Relaxed structures: Im-3m K(110) on Pmmn Cu3Sn(021)

7 cells of K(110) on 3 of Cu3Sn(021), with [3-31] along [11-2]; the film is strained by +2.3% and −1.1% in the plane and −0.1% along its normal. The learned potential PET-MAD placed the film on the substrate, for up to three pairs of terminations. DFT then relaxed up to 6 Å on each side of the interface, with the rest of the substrate held and the rest of the film rigid, and the same atoms of each slab alone.

The interface (Cu90K28Sn30), relaxed in r2SCAN+rVV10:
148
Lattice="4.282 10.9685 0 -12.8459 0 0 0 0 38.4" pbc="T T F"
Sn -8.569 4.821 7.214
Sn -4.287 4.821 7.214
Sn -0.005 4.821 7.214
Cu -8.569 10.464 7.476
Cu -4.287 10.464 7.476
Cu -0.006 10.464 7.476
Cu -8.567 2.135 7.553
Cu -4.285 2.135 7.553
Cu -0.003 2.135 7.553
Cu -8.567 7.544 7.559
Cu -4.285 7.544 7.559
Cu -0.003 7.544 7.559
Sn -6.428 9 7.778
Sn -2.146 9 7.778
Sn 2.136 9 7.778
Cu -10.708 0.818 8.057
Cu -6.426 0.818 8.057
Cu -2.144 0.818 8.057
Cu -10.708 3.381 8.109
Cu -6.426 3.381 8.109
Cu -2.144 3.381 8.109
Cu -6.425 6.271 8.075
Cu -2.143 6.271 8.075
Cu 2.138 6.271 8.075
Cu -8.565 6.272 9.643
Cu -4.283 6.272 9.643
Cu -0.001 6.272 9.643
Cu -8.566 3.497 9.722
Cu -4.284 3.497 9.722
Cu -0.002 3.497 9.722
Cu -8.567 8.935 9.708
Cu -4.285 8.935 9.708
Cu -0.003 8.935 9.708
Sn -8.566 0.732 9.753
Sn -4.284 0.732 9.753
Sn -0.002 0.732 9.753
Cu -6.425 7.656 10.318
Cu -2.143 7.656 10.318
Cu 2.139 7.656 10.318
Cu -10.707 2.19 10.437
Cu -6.425 2.19 10.437
Cu -2.143 2.19 10.437
Sn -10.705 4.888 10.4
Sn -6.423 4.888 10.4
Sn -2.141 4.888 10.4
Cu -6.424 10.164 10.438
Cu -2.143 10.164 10.438
Cu 2.139 10.164 10.438
Cu -8.565 2.236 11.963
Cu -4.283 2.236 11.963
Cu -0.001 2.236 11.963
Cu -8.564 4.801 12.027
Cu -4.282 4.801 12.027
Cu 0 4.801 12.027
Sn -8.564 7.549 12.009
Sn -4.282 7.549 12.009
Sn 0 7.549 12.009
Cu -8.564 10.272 12.004
Cu -4.282 10.272 12.004
Cu 0 10.272 12.004
Cu -10.702 3.484 12.709
Cu -6.42 3.481 12.71
Cu -2.14 3.483 12.711
Cu -6.425 9.018 12.706
Cu -2.145 9.014 12.718
Cu 2.137 9.011 12.715
Sn -10.703 0.744 12.774
Sn -6.428 0.742 12.774
Sn -2.138 0.743 12.769
Cu -6.42 6.041 12.826
Cu -2.136 6.044 12.831
Cu 2.142 6.046 12.831
Cu -8.572 9.107 14.346
Cu 0 9.116 14.342
Sn -8.564 3.413 14.363
Sn -4.28 3.421 14.372
Sn 0.001 3.412 14.362
Cu -8.568 6.107 14.354
Cu -4.274 6.104 14.36
Cu 0.009 6.107 14.363
Cu -4.27 9.104 14.361
Cu -8.563 0.65 14.493
Cu -4.282 0.67 14.463
Cu 0.005 0.658 14.479
Sn -6.426 7.595 14.977
Sn -2.113 7.584 15.003
Sn 2.125 7.588 15.01
Cu -10.705 4.777 15.083
Cu -6.425 4.777 15.072
Cu -2.139 4.784 15.082
Cu -6.415 10.328 15.056
Cu -2.144 10.344 15.074
Cu 2.143 10.341 15.057
Cu -10.705 2.067 15.186
Cu -6.422 2.061 15.196
Cu -2.139 2.055 15.19
Cu -8.584 4.879 16.647
Cu 0.009 4.863 16.637
Cu -4.276 7.482 16.616
Cu -8.564 2.062 16.683
Cu -4.288 2.086 16.704
Cu 0.011 2.064 16.699
Cu -4.28 4.878 16.688
Cu -8.573 7.472 16.658
Cu 0 7.461 16.802
Sn -8.567 10.252 16.927
Sn -0.004 10.31 16.893
Sn -4.275 10.26 16.998
Cu -10.7 0.733 17.21
Cu -2.14 0.75 17.246
Cu -6.424 6.186 17.158
Cu -2.128 6.175 17.208
Cu 2.117 6.164 17.2
Cu -6.421 0.773 17.261
Cu -6.426 8.762 17.324
Cu -2.137 8.772 17.327
Cu 2.137 8.776 17.335
Sn -10.683 3.482 17.722
Sn -2.127 3.504 17.667
Sn -6.461 3.555 17.697
K -8.591 6.296 19.688
K -4.285 6.843 19.674
K -0.006 5.255 19.849
K -0.01 1.089 19.898
K -8.545 1.493 19.913
K -4.285 2.26 20.048
K -0.017 9.053 20.022
K -6.498 9.229 23.493
K -6.516 4.463 23.642
K -10.797 3.034 23.745
K -2.232 6.003 23.79
K 2.096 7.659 23.818
K -2.23 10.695 23.811
K -2.213 1.316 23.906
K -8.599 1.418 27.398
K -4.317 2.985 27.398
K -0.035 4.552 27.398
K -8.599 6.119 27.398
K -4.317 7.686 27.398
K -0.035 9.252 27.398
K -8.599 10.819 27.398
K -2.175 1.417 31.138
K -10.739 2.983 31.138
K -6.457 4.55 31.138
K -2.175 6.117 31.138
K 2.107 7.684 31.138
K -6.457 9.251 31.138
K -2.175 10.818 31.138

The strained slab of Im-3m K(110) alone (K28), relaxed in r2SCAN+rVV10:
28
Lattice="4.282 10.9685 0 -12.8459 0 0 0 0 25.6" pbc="T T F"
K -8.741 1.2 7.219
K -4.463 2.772 7.211
K -0.181 4.334 7.219
K -8.743 5.904 7.213
K -4.463 7.469 7.224
K -0.18 9.035 7.211
K 4.103 10.605 7.21
K -6.439 4.583 10.95
K 2.113 7.72 10.95
K -2.162 1.451 10.952
K -10.724 3.015 10.958
K -2.168 6.156 10.959
K -6.449 9.284 10.957
K -2.163 10.851 10.952
K -8.61 1.434 14.651
K -4.328 3.001 14.651
K -0.046 4.568 14.651
K -8.61 6.135 14.651
K -4.328 7.702 14.651
K -0.046 9.269 14.651
K -8.61 10.836 14.651
K -2.186 1.433 18.39
K -10.75 3 18.39
K -6.468 4.567 18.39
K -2.186 6.134 18.39
K 2.096 7.7 18.39
K -6.468 9.267 18.39
K -2.186 10.834 18.39
